Relaxed surfaces of Co3Ga3O8 (P4332)

Miller indices refer to the conventional cell with roughly a = 8.3 Å. A slab's termination, or an adsorbate's site, needn't be the most stable one. Unless it was free, the lattice is the bulk crystal's, which may come from another functional.

A (110) slab (24 Co, 24 Ga and 64 O atoms), relaxed in r2SCAN:
112
Lattice="8.2654 0 0 0 11.6891 0 0 0 25.9775" pbc="T T F"
O 0.725 2.673 7.009
O 1.341 6.095 7.009
O 5.396 2.976 7.296
O 4.936 5.791 7.296
Ga 7.288 2.94 7.369
Ga 3.044 5.828 7.369
Co 1.951 2.838 8.423
Co 0.115 5.929 8.423
Co 5.166 4.384 8.618
O 6.979 10.116 8.591
O 3.353 10.34 8.591
O 3.197 1.388 8.671
O 7.003 1.527 8.708
Ga 5.011 1.703 8.695
O 3.223 4.413 8.677
O 7.108 4.354 8.677
Ga 5.321 7.064 8.695
O 3.329 7.24 8.709
O 7.134 7.379 8.671
Co 2.265 8.813 8.792
Co 8.067 11.643 8.792
Ga 5.166 10.228 8.939
O 5.003 0.116 9.939
O 5.329 8.651 9.939
Co 3.094 0.034 9.969
O 5.291 3.054 10.014
O 5.041 5.713 10.014
Co 7.238 8.733 9.969
O 1.167 0.003 10.114
O 0.9 8.764 10.114
O 0.927 2.974 10.218
Ga 7.237 3.019 10.153
Ga 3.095 5.748 10.153
O 1.139 5.793 10.218
O 3.014 1.297 11.448
O 7.318 7.47 11.448
O 7.321 10.092 11.408
O 3.011 10.365 11.408
Co 6.217 0.025 11.526
Ga 1.061 1.495 11.489
Ga 1.006 7.272 11.489
Co 4.114 8.742 11.526
Ga 1.033 10.228 11.465
O 7.336 1.618 11.577
Co 4.111 2.919 11.567
O 7.383 4.289 11.628
Co 1.033 4.383 11.557
O 2.948 4.477 11.628
Co 6.221 5.848 11.567
O 2.995 7.149 11.577
O 0.933 8.769 12.805
O 1.133 11.687 12.806
O 0.968 2.952 12.858
O 1.098 5.815 12.858
Ga 7.194 8.792 12.901
Ga 3.138 11.664 12.901
Ga 7.271 2.947 13.077
Ga 3.061 5.82 13.077
O 5.231 8.796 13.119
O 5.101 11.66 13.119
O 5.266 2.924 13.172
O 5.066 5.843 13.172
O 7.081 10.134 14.35
O 3.251 10.322 14.35
Co 8.243 0.004 14.411
O 3.204 1.305 14.4
O 7.128 7.462 14.4
Co 2.088 8.763 14.41
Co 5.166 10.228 14.421
Ga 5.193 1.427 14.489
O 7.147 1.626 14.53
Co 2.085 2.898 14.451
Ga 5.166 4.383 14.513
Co 8.247 5.869 14.451
O 3.185 7.141 14.53
Ga 5.138 7.34 14.489
O 7.144 4.247 14.57
O 3.188 4.52 14.57
O 5.272 8.819 15.76
Ga 7.228 8.863 15.825
Ga 3.104 11.593 15.825
O 5.06 11.637 15.76
O 5.299 2.92 15.864
O 5.032 5.847 15.863
O 0.87 2.807 16.038
Co 7.227 2.889 16.009
Co 3.105 5.879 16.009
O 1.196 5.96 16.038
O 0.908 8.898 15.964
O 1.158 11.558 15.964
Ga 1.033 4.383 17.038
Co 3.934 2.968 17.186
Co 6.398 5.798 17.185
Ga 0.878 1.22 17.283
O 2.87 1.396 17.269
O 7.33 1.535 17.306
O 3.002 7.232 17.306
O 7.461 7.371 17.269
Ga 1.188 7.547 17.283
O 7.356 10.199 17.3
O 2.976 10.257 17.301
O 7.486 4.272 17.386
O 2.846 4.495 17.386
Co 1.033 10.228 17.359
Co 6.084 0.084 17.555
Co 4.248 8.683 17.555
Ga 7.176 8.784 18.609
Ga 3.155 11.672 18.609
O 0.803 8.82 18.681
O 1.263 11.636 18.681
O 4.858 0.251 18.969
O 5.474 8.518 18.969
